Relaxed structures from a DFT study of C on Si's site near the interface of nitrided SiO2 on 4H-SiC(11-20)

They can include metastable forms and reference structures, such as a clean host or a free molecule. Learned potentials proposed many of the starting structures, and made any amorphous part.

A periodic cell (C69H4N12O60Si106), relaxed in HSE06:
251
Lattice="10.6618 0 0 0 10.0772 0 0.2082 1.0451 27.3764" pbc="T T T"
C 2.728 2.117 0.594
Si 2.632 0.168 0.7
Si 0.959 2.873 0.664
Si 9.965 5.378 0.699
Si 8.006 0.396 0.779
Si 6.265 2.848 0.817
Si 4.585 5.273 0.83
Si 0.951 7.828 0.798
Si 6.189 7.812 0.752
C 6.266 9.685 0.769
N 7.849 2.144 0.945
N 0.886 4.633 0.876
N 6.212 4.601 0.93
N 10.028 7.124 0.921
N 1.011 9.588 0.878
N 4.619 7.037 0.967
C 0.046 2.117 2.147
C 8.948 4.662 2.141
Si 0.129 0.236 2.209
Si 3.578 2.678 2.241
Si 8.92 2.769 2.197
Si 1.83 5.25 2.229
Si 7.176 5.279 2.219
C 1.89 7.133 2.243
C 7.224 7.165 2.172
Si 9.003 7.79 2.201
C 8.999 9.692 2.193
Si 5.343 0.264 2.275
C 5.353 2.14 2.275
C 3.58 4.595 2.263
Si 3.639 7.764 2.274
C 3.53 9.72 2.347
C 2.716 0.206 3.74
Si 8.087 0.241 3.749
C 2.697 1.893 3.741
Si 0.942 2.685 3.735
Si 9.853 5.271 3.735
Si 6.312 7.788 3.746
C 6.306 9.679 3.747
C 8.072 2.143 3.765
Si 6.282 2.763 3.778
C 0.961 4.597 3.762
C 6.296 4.654 3.774
Si 4.501 5.252 3.78
C 4.533 7.154 3.789
C 9.875 7.192 3.76
Si 1.012 7.816 3.767
C 1.152 9.745 3.758
C 3.516 9.745 5.098
Si 5.362 0.239 5.238
Si 0.12 0.239 5.278
C 0.055 2.124 5.288
C 5.388 2.126 5.292
Si 3.596 2.688 5.267
Si 8.949 2.756 5.295
C 3.602 4.596 5.284
C 8.953 4.647 5.275
Si 1.838 5.251 5.288
Si 7.179 5.279 5.295
C 1.853 7.15 5.294
C 7.197 7.172 5.278
Si 3.607 7.82 5.263
Si 8.974 7.795 5.287
C 8.99 9.682 5.266
C 2.713 2.124 6.823
C 8.05 2.132 6.824
Si 0.944 2.752 6.819
Si 6.273 2.756 6.82
C 0.947 4.638 6.825
C 6.277 4.647 6.822
Si 4.495 5.267 6.808
Si 9.839 5.274 6.817
C 4.501 7.183 6.802
C 9.847 7.166 6.822
Si 0.959 7.785 6.82
Si 6.283 7.795 6.8
C 0.951 9.673 6.83
C 6.261 9.682 6.783
Si 2.71 10.316 6.762
Si 8.061 10.315 6.797
C 5.382 2.132 8.346
C 3.612 4.645 8.35
C 1.848 7.165 8.347
C 7.173 7.171 8.334
Si 3.62 7.794 8.345
Si 8.95 7.792 8.345
C 3.615 9.683 8.31
C 8.94 9.681 8.343
Si 5.39 10.316 8.327
C 10.714 2.126 8.352
Si 3.608 2.753 8.354
Si 8.939 2.752 8.361
C 8.941 4.641 8.35
Si 1.836 5.272 8.354
Si 7.167 5.278 8.351
Si 10.719 10.31 8.361
C 2.715 2.13 9.897
C 8.044 2.13 9.898
Si 0.935 2.747 9.89
Si 6.269 2.758 9.877
C 0.942 4.636 9.885
C 6.276 4.647 9.885
Si 4.503 5.277 9.881
Si 9.828 5.269 9.887
C 4.515 7.174 9.884
C 9.844 7.165 9.874
Si 0.96 7.788 9.876
Si 6.29 7.797 9.867
C 0.95 9.678 9.907
C 6.28 9.684 9.859
Si 2.726 10.311 9.873
Si 8.056 10.314 9.882
C 5.383 2.143 11.405
C 10.706 2.122 11.423
Si 8.922 2.74 11.446
Si 3.595 2.759 11.439
C 8.926 4.635 11.43
C 3.622 4.652 11.415
Si 1.837 5.262 11.412
Si 7.155 5.281 11.421
C 1.856 7.169 11.395
C 7.184 7.178 11.394
Si 3.636 7.794 11.427
Si 8.97 7.794 11.405
C 3.615 9.691 11.422
C 8.945 9.686 11.421
Si 5.402 10.319 11.391
Si 10.722 10.303 11.459
Si 9.847 5.279 12.937
C 9.896 7.165 12.931
Si 1.002 7.784 12.947
Si 6.326 7.792 12.949
C 6.3 9.688 12.93
C 2.668 2.139 13.018
C 8.021 2.121 13.02
Si 0.892 2.714 12.988
Si 6.252 2.765 12.958
C 0.932 4.618 12.954
C 6.269 4.656 12.996
Si 4.483 5.284 12.974
C 4.56 7.167 12.992
Si 2.71 10.332 12.973
Si 8.078 10.293 12.988
C 0.956 9.672 13.059
N 5.223 2.136 14.23
N 2.021 7.099 14.207
N 7.333 7.133 14.242
N 10.575 1.998 14.298
N 3.492 4.62 14.284
N 9.018 9.573 14.322
Si 5.351 10.452 14.347
Si 3.645 2.87 14.447
Si 1.885 5.367 14.382
Si 7.246 5.378 14.441
Si 8.943 7.811 14.405
C 3.654 9.683 14.448
Si 8.996 2.762 14.511
C 9.002 4.665 14.524
Si 3.592 7.818 14.453
Si 10.602 10.326 14.548
H 3.141 10.042 15.349
O 6.338 10.112 15.569
O 0.921 5.157 15.699
O 9.648 7.109 15.715
H 8.421 2.268 15.78
O 6.463 4.942 15.785
Si 9.985 5.502 15.891
O 4.166 7.328 15.89
O 3.151 2.526 15.978
O 0.438 9.914 16.075
O 4.155 4.678 17.104
Si 5.734 5.053 17.203
Si 6.379 10.015 17.151
Si 3.339 3.318 17.398
O 9.553 5.073 17.389
Si 4.623 7.597 17.412
O 5.117 9.122 17.606
O 7.747 9.33 17.598
O 5.825 6.567 17.742
Si 0.528 9.974 17.711
O 6.408 1.413 17.756
O 0.412 1.441 18.137
O 1.913 3.565 18.084
O 6.407 4.002 18.221
O 1.94 9.417 18.271
O 4.228 2.505 18.489
O 3.419 7.333 18.453
O 10.06 9.162 18.553
Si 5.834 2.57 18.693
Si 0.948 2.665 19.021
Si 9.874 5.029 18.97
Si 8.513 9.287 19.011
O 0.436 6.037 19.317
Si 2.74 8.496 19.341
O 10.315 3.541 19.416
O 7.891 8.027 19.804
O 8.618 5.499 19.886
O 8.255 10.591 19.947
O 3.938 9.29 20.074
O 6.312 2.341 20.201
O 1.782 2.182 20.314
O 1.785 7.894 20.502
Si 0.656 6.777 20.743
Si 8.431 6.86 20.765
Si 7.199 1.219 20.959
O 9.898 7.391 21.229
Si 4.553 9.782 21.479
O 6.131 10.171 21.451
O 3.728 1.039 21.825
Si 2.342 1.843 21.776
O 1.027 5.706 21.904
O 7.467 6.611 22.027
O 8.045 1.98 22.116
O 1.185 0.984 22.526
O 4.314 8.606 22.562
O 2.67 3.165 22.657
O 9.683 4.119 22.676
O 7.006 4.224 22.967
Si 8.325 3.277 23.054
Si 0.182 5.164 23.178
Si 6.846 5.805 23.302
O 5.312 6.323 23.565
Si 4.951 7.898 23.861
O 10.186 6.375 23.991
O 6.412 8.527 24.075
Si 1.045 10.869 24.126
Si 2.331 3.414 24.218
O 1.223 4.568 24.249
O 10.162 10.722 24.504
O 8.587 2.77 24.575
O 1.964 9.646 24.598
O 7.701 5.995 24.674
O 1.651 2.099 24.859
O 7.567 10.517 25.024
O 3.61 3.765 25.123
Si 9.106 6.661 25.137
O 8.888 8.258 25.099
Si 8.895 1.327 25.222
O 4.035 8.247 25.164
Si 7.433 8.933 25.228
Si 2.889 9.186 25.837
O 9.551 6.117 26.596
Si 4.048 3.991 26.658
O 6.887 8.424 26.652
O 3.441 10.46 26.75
O 9.129 1.31 26.814
H 0.43 3.611 26.803
O 1.904 8.361 26.82
O 5.598 3.473 26.864
O 4.112 5.616 26.895
H 5.965 11.079 27.239

A periodic cell (C69H4N12O60Si106, charge -1, net moment 1 μB), relaxed in HSE06:
251
Lattice="10.6618 0 0 0 10.0772 0 0.2082 1.0451 27.3764" pbc="T T T"
Si 2.709 0.093 0.604
C 2.74 2.067 0.599
Si 8.115 0.368 0.749
Si 0.987 2.849 0.678
Si 9.984 5.368 0.71
Si 6.229 7.764 0.735
C 6.438 9.637 0.704
Si 6.291 2.785 0.819
Si 4.62 5.19 0.829
Si 0.973 7.821 0.804
N 7.893 2.112 0.939
N 6.249 4.532 0.932
N 0.902 4.615 0.88
N 4.686 6.92 0.938
N 10.045 7.111 0.93
N 1.051 9.569 0.894
C 3.774 9.542 1.905
C 8.964 4.649 2.149
Si 0.194 0.231 2.234
Si 5.397 0.184 2.159
C 0.071 2.114 2.17
Si 8.94 2.754 2.202
Si 1.852 5.239 2.23
Si 7.188 5.252 2.218
C 1.921 7.122 2.237
C 7.247 7.141 2.178
Si 3.695 7.76 2.173
Si 9.024 7.786 2.208
C 9.055 9.687 2.206
C 5.369 2.076 2.267
Si 3.576 2.578 2.266
C 3.587 4.532 2.273
Si 8.082 0.234 3.741
Si 9.857 5.284 3.74
Si 6.306 7.783 3.735
C 6.298 9.669 3.727
C 8.072 2.139 3.77
Si 0.925 2.719 3.767
Si 6.274 2.742 3.765
C 0.958 4.617 3.774
C 6.293 4.641 3.773
Si 4.498 5.253 3.77
C 4.526 7.161 3.768
C 9.89 7.204 3.773
Si 1.04 7.834 3.766
C 1.123 9.773 3.846
C 2.65 1.909 3.853
C 2.48 0.388 4.183
Si 5.333 0.248 5.214
Si 3.599 7.845 5.244
C 3.474 9.779 5.183
Si 0.07 0.249 5.317
C 5.375 2.137 5.295
C 10.694 2.136 5.314
Si 3.587 2.729 5.305
Si 8.934 2.764 5.3
C 3.602 4.624 5.301
C 8.946 4.656 5.282
Si 1.837 5.271 5.295
Si 7.169 5.282 5.291
C 1.852 7.165 5.308
C 7.19 7.173 5.282
Si 8.965 7.803 5.288
C 8.95 9.688 5.293
C 8.033 2.144 6.838
Si 0.933 2.767 6.831
Si 6.258 2.766 6.82
C 0.94 4.654 6.837
C 6.267 4.659 6.829
Si 4.489 5.295 6.813
Si 9.83 5.287 6.818
C 4.49 7.208 6.806
C 9.839 7.178 6.832
Si 0.951 7.802 6.825
Si 6.271 7.81 6.794
C 6.232 9.697 6.785
Si 2.695 10.335 6.82
Si 8.027 10.325 6.804
C 2.704 2.144 6.86
C 0.932 9.688 6.863
C 7.162 7.186 8.339
Si 8.938 7.806 8.347
Si 5.37 10.329 8.332
C 5.37 2.146 8.358
C 10.7 2.14 8.371
Si 3.597 2.774 8.372
Si 8.926 2.765 8.365
C 3.605 4.665 8.364
C 8.932 4.655 8.359
Si 1.828 5.289 8.359
Si 7.158 5.292 8.351
C 1.839 7.18 8.36
Si 3.61 7.813 8.351
C 3.598 9.698 8.363
C 8.921 9.695 8.356
Si 10.701 10.323 8.377
C 2.703 2.146 9.92
C 8.033 2.144 9.91
Si 0.924 2.762 9.9
Si 6.258 2.772 9.881
C 0.933 4.652 9.896
C 6.268 4.662 9.893
Si 4.496 5.294 9.887
Si 9.819 5.284 9.89
C 4.508 7.189 9.895
C 9.835 7.18 9.883
Si 0.951 7.804 9.882
Si 6.282 7.812 9.869
C 0.936 9.694 9.928
C 6.268 9.699 9.87
Si 2.713 10.326 9.901
Si 8.043 10.327 9.889
C 10.695 2.137 11.438
C 5.374 2.157 11.416
Si 3.586 2.775 11.45
C 8.918 4.65 11.438
C 3.615 4.667 11.427
Si 1.829 5.277 11.417
Si 7.147 5.296 11.423
C 1.848 7.184 11.406
C 7.176 7.192 11.402
Si 3.628 7.809 11.433
Si 8.961 7.809 11.41
C 3.605 9.706 11.449
C 8.934 9.701 11.434
Si 5.391 10.333 11.398
Si 8.912 2.755 11.452
Si 10.71 10.318 11.47
Si 9.841 5.293 12.941
C 9.889 7.18 12.94
C 6.291 9.702 12.94
C 8.012 2.136 13.031
C 2.659 2.153 13.033
Si 0.883 2.729 12.998
Si 6.244 2.779 12.963
C 0.926 4.633 12.963
C 6.261 4.67 13.003
Si 4.476 5.299 12.979
C 4.553 7.181 13.001
Si 0.995 7.798 12.954
Si 6.319 7.806 12.953
Si 2.702 10.346 12.99
Si 8.068 10.307 12.995
C 0.947 9.687 13.073
N 5.217 2.151 14.24
N 2.015 7.115 14.218
N 10.567 2.013 14.312
N 3.486 4.635 14.295
N 7.325 7.147 14.251
N 9.008 9.587 14.334
Si 1.878 5.382 14.386
Si 7.242 5.392 14.441
Si 8.936 7.825 14.41
Si 5.343 10.467 14.353
Si 8.988 2.776 14.517
Si 3.639 2.884 14.451
C 8.997 4.68 14.53
Si 3.587 7.831 14.457
C 3.647 9.696 14.466
Si 10.594 10.34 14.552
H 3.14 10.05 15.371
O 6.335 10.131 15.575
O 0.915 5.174 15.706
O 9.639 7.123 15.724
H 8.413 2.289 15.789
O 6.466 4.951 15.791
Si 9.979 5.517 15.894
O 4.168 7.332 15.89
O 3.151 2.537 15.985
O 0.436 9.922 16.077
O 4.159 4.692 17.109
Si 5.739 5.063 17.206
Si 6.376 10.022 17.154
Si 3.34 3.334 17.398
O 9.554 5.088 17.396
Si 4.624 7.601 17.41
O 5.115 9.126 17.603
O 7.742 9.333 17.601
O 5.83 6.577 17.746
Si 0.532 9.981 17.71
O 6.402 1.417 17.765
O 0.428 1.448 18.135
O 1.91 3.588 18.073
O 6.409 4.009 18.223
O 1.937 9.41 18.27
O 3.42 7.33 18.448
O 4.226 2.522 18.492
O 10.06 9.172 18.549
Si 5.831 2.58 18.698
Si 0.958 2.678 19.014
Si 9.882 5.036 18.975
Si 8.515 9.296 19.01
O 0.45 6.035 19.326
Si 2.742 8.492 19.34
O 10.318 3.543 19.411
O 7.907 8.037 19.81
O 8.629 5.509 19.891
O 8.259 10.607 19.933
O 3.943 9.296 20.05
O 6.312 2.352 20.204
O 1.819 2.208 20.289
O 1.801 7.883 20.507
Si 0.672 6.767 20.758
Si 8.448 6.87 20.773
Si 7.204 1.227 20.953
O 9.917 7.397 21.232
O 6.141 10.168 21.426
Si 4.564 9.775 21.46
O 3.741 1.03 21.808
Si 2.354 1.836 21.756
O 1.035 5.691 21.911
O 7.484 6.624 22.031
O 8.049 1.979 22.108
O 1.177 0.957 22.441
O 4.338 8.581 22.514
O 2.676 3.142 22.655
O 9.697 4.098 22.676
O 7.018 4.229 22.938
Si 8.328 3.274 23.054
Si 0.199 5.136 23.192
Si 6.86 5.804 23.3
O 5.326 6.316 23.546
Si 4.943 7.888 23.843
O 10.203 6.348 23.998
Si 0.99 10.812 24.036
O 6.388 8.543 24.086
Si 2.328 3.352 24.226
O 1.236 4.526 24.253
O 10.093 10.722 24.369
O 1.827 9.524 24.482
O 8.555 2.767 24.575
O 7.718 5.98 24.666
O 1.609 2.024 24.787
O 8.894 8.249 25.043
O 3.601 3.673 25.141
Si 9.12 6.655 25.14
O 3.958 8.21 25.086
O 7.569 10.505 25.075
Si 8.9 1.323 25.21
Si 7.437 8.915 25.233
Si 2.799 9.164 25.732
O 3.315 10.515 26.483
O 9.564 6.124 26.598
O 6.932 8.335 26.638
Si 4.064 3.92 26.676
O 9.255 1.333 26.775
H 0.444 3.591 26.822
O 1.886 8.358 26.796
O 5.622 3.41 26.86
O 4.144 5.545 26.885
H 6.102 11.039 27.197

A periodic cell (C69H4N12O60Si106, charge -2), relaxed in HSE06:
251
Lattice="10.6618 0 0 0 10.0772 0 0.2082 1.0451 27.3764" pbc="T T T"
Si 2.715 0.083 0.606
C 2.741 2.054 0.6
Si 0.99 2.838 0.689
Si 9.991 5.361 0.72
Si 6.228 7.756 0.741
C 6.449 9.629 0.701
Si 8.122 0.36 0.758
Si 6.294 2.773 0.827
Si 4.621 5.176 0.839
Si 0.978 7.816 0.808
N 7.9 2.105 0.938
N 6.253 4.521 0.933
N 0.906 4.606 0.88
N 4.688 6.907 0.934
N 10.048 7.105 0.929
N 1.054 9.564 0.876
C 3.788 9.528 1.884
Si 0.212 0.214 2.244
Si 5.402 0.173 2.161
C 0.079 2.104 2.175
Si 8.947 2.744 2.208
C 8.967 4.642 2.15
Si 1.857 5.233 2.234
Si 7.191 5.244 2.221
C 1.926 7.112 2.233
C 7.251 7.133 2.176
Si 3.697 7.757 2.174
Si 9.028 7.783 2.211
C 9.064 9.682 2.205
C 5.372 2.065 2.268
Si 3.568 2.544 2.288
C 3.588 4.514 2.277
Si 8.095 0.226 3.75
Si 9.857 5.286 3.744
Si 6.307 7.781 3.735
C 6.312 9.665 3.722
C 8.075 2.134 3.77
Si 0.93 2.725 3.78
Si 6.276 2.732 3.768
C 0.956 4.623 3.775
C 6.296 4.633 3.774
Si 4.5 5.248 3.77
C 4.531 7.149 3.762
C 9.889 7.2 3.775
Si 1.041 7.839 3.764
C 1.103 9.745 3.839
C 2.636 1.912 3.887
C 2.35 0.459 4.437
Si 5.332 0.233 5.211
Si 3.611 7.848 5.241
C 3.516 9.745 5.191
Si 0.135 0.258 5.31
C 5.373 2.13 5.295
C 10.688 2.143 5.317
Si 3.583 2.74 5.309
Si 8.934 2.76 5.3
C 3.607 4.633 5.306
C 8.944 4.654 5.282
Si 1.84 5.277 5.294
Si 7.17 5.282 5.29
C 1.857 7.167 5.307
C 7.192 7.172 5.283
Si 8.968 7.817 5.288
C 8.961 9.697 5.301
Si 2.651 0.283 6.713
C 8.031 2.144 6.84
Si 0.936 2.767 6.824
Si 6.256 2.762 6.816
C 0.939 4.657 6.837
C 6.266 4.657 6.83
Si 4.49 5.3 6.815
Si 9.83 5.288 6.814
C 4.493 7.207 6.81
C 9.837 7.174 6.831
Si 0.95 7.803 6.825
Si 6.27 7.815 6.791
C 6.236 9.698 6.789
Si 8.03 10.323 6.798
C 2.706 2.159 6.864
C 0.918 9.667 6.88
Si 7.158 5.293 8.346
C 7.163 7.186 8.34
Si 3.606 7.836 8.34
Si 8.939 7.809 8.341
C 3.581 9.713 8.349
Si 5.35 10.326 8.321
C 5.369 2.147 8.358
C 10.7 2.139 8.371
Si 3.596 2.773 8.369
Si 8.927 2.763 8.36
C 3.606 4.666 8.367
C 8.931 4.654 8.36
Si 1.831 5.291 8.354
C 1.841 7.178 8.361
C 8.918 9.696 8.361
Si 10.701 10.317 8.372
C 2.7 2.149 9.922
C 8.031 2.145 9.911
Si 0.923 2.762 9.894
Si 6.256 2.772 9.874
C 0.932 4.652 9.896
C 6.267 4.663 9.893
Si 4.494 5.301 9.881
Si 9.819 5.286 9.883
C 4.505 7.194 9.893
C 9.835 7.181 9.883
Si 0.952 7.808 9.874
Si 6.278 7.816 9.862
C 0.934 9.696 9.932
C 6.263 9.702 9.868
Si 2.714 10.326 9.882
Si 8.037 10.328 9.882
C 10.693 2.139 11.439
C 5.372 2.159 11.415
Si 3.583 2.776 11.443
Si 8.911 2.756 11.445
C 3.614 4.67 11.427
C 8.917 4.651 11.438
Si 1.829 5.28 11.41
Si 7.146 5.298 11.415
C 1.847 7.186 11.405
C 7.174 7.194 11.401
Si 3.627 7.814 11.424
Si 8.96 7.811 11.403
C 3.6 9.709 11.45
C 8.931 9.703 11.434
Si 5.386 10.333 11.39
Si 10.709 10.319 11.463
Si 9.84 5.295 12.934
C 9.888 7.181 12.94
Si 0.995 7.8 12.948
Si 6.317 7.808 12.947
C 6.289 9.704 12.939
C 8.01 2.137 13.031
C 2.656 2.155 13.033
Si 0.881 2.73 12.992
Si 6.242 2.78 12.957
C 0.925 4.635 12.962
C 6.26 4.672 13.003
Si 4.475 5.301 12.973
C 4.553 7.183 13
Si 2.701 10.347 12.984
Si 8.066 10.308 12.989
C 0.945 9.688 13.074
N 5.216 2.154 14.241
N 2.012 7.117 14.22
N 10.566 2.015 14.314
N 3.486 4.638 14.296
N 7.323 7.15 14.252
N 9.005 9.589 14.336
Si 5.34 10.469 14.345
Si 3.636 2.886 14.444
Si 1.877 5.384 14.381
Si 7.241 5.395 14.434
Si 8.935 7.826 14.404
Si 8.986 2.777 14.511
C 8.995 4.681 14.528
Si 3.585 7.833 14.45
C 3.645 9.698 14.466
Si 10.592 10.342 14.546
H 3.138 10.052 15.371
O 6.329 10.135 15.576
O 0.916 5.176 15.706
O 9.635 7.125 15.724
H 8.413 2.295 15.788
O 6.469 4.956 15.791
Si 9.979 5.519 15.887
O 4.164 7.338 15.892
O 3.151 2.541 15.984
O 0.432 9.928 16.08
O 4.159 4.697 17.113
Si 5.739 5.067 17.202
Si 6.374 10.025 17.151
Si 3.34 3.338 17.392
O 9.559 5.091 17.395
Si 4.623 7.605 17.408
O 5.116 9.129 17.61
O 7.739 9.335 17.601
O 5.829 6.58 17.748
Si 0.53 9.984 17.707
O 6.403 1.417 17.77
O 0.43 1.449 18.146
O 1.913 3.591 18.075
O 6.407 4.013 18.222
O 1.933 9.41 18.271
O 4.226 2.525 18.489
O 3.422 7.334 18.453
O 10.058 9.178 18.55
Si 5.831 2.584 18.696
Si 0.963 2.682 19.019
Si 9.887 5.041 18.971
Si 8.513 9.3 19.009
O 0.455 6.039 19.327
Si 2.742 8.496 19.34
O 10.323 3.549 19.413
O 7.907 8.041 19.812
O 8.634 5.515 19.888
O 8.258 10.612 19.931
O 3.939 9.306 20.05
O 6.311 2.359 20.203
O 1.824 2.215 20.295
O 1.804 7.885 20.509
Si 0.674 6.77 20.76
Si 8.451 6.873 20.774
Si 7.203 1.233 20.952
O 9.92 7.404 21.229
O 6.14 10.174 21.422
Si 4.564 9.777 21.462
O 3.742 1.032 21.813
Si 2.354 1.84 21.765
O 1.034 5.693 21.913
O 7.487 6.625 22.029
O 8.05 1.985 22.103
O 1.176 0.958 22.439
O 4.345 8.576 22.506
O 2.678 3.143 22.662
O 9.701 4.097 22.677
O 7.022 4.232 22.932
Si 8.331 3.275 23.058
Si 0.2 5.137 23.199
Si 6.864 5.806 23.303
O 5.329 6.315 23.538
Si 4.943 7.886 23.843
O 10.199 6.35 23.995
Si 0.985 10.81 24.038
O 6.387 8.541 24.083
Si 2.331 3.351 24.238
O 1.241 4.53 24.254
O 10.086 10.726 24.357
O 1.821 9.519 24.474
O 8.552 2.766 24.574
O 7.722 5.978 24.665
O 1.6 2.025 24.783
O 8.891 8.249 25.036
O 3.605 3.667 25.146
Si 9.122 6.657 25.149
O 3.948 8.204 25.073
O 7.566 10.504 25.062
Si 8.897 1.32 25.215
Si 7.434 8.914 25.237
Si 2.792 9.162 25.733
O 3.313 10.515 26.464
O 9.571 6.123 26.597
O 6.928 8.33 26.634
Si 4.067 3.909 26.692
O 9.256 1.325 26.771
H 0.45 3.584 26.827
O 1.881 8.35 26.788
O 5.627 3.401 26.861
O 4.149 5.535 26.886
H 6.107 11.034 27.2
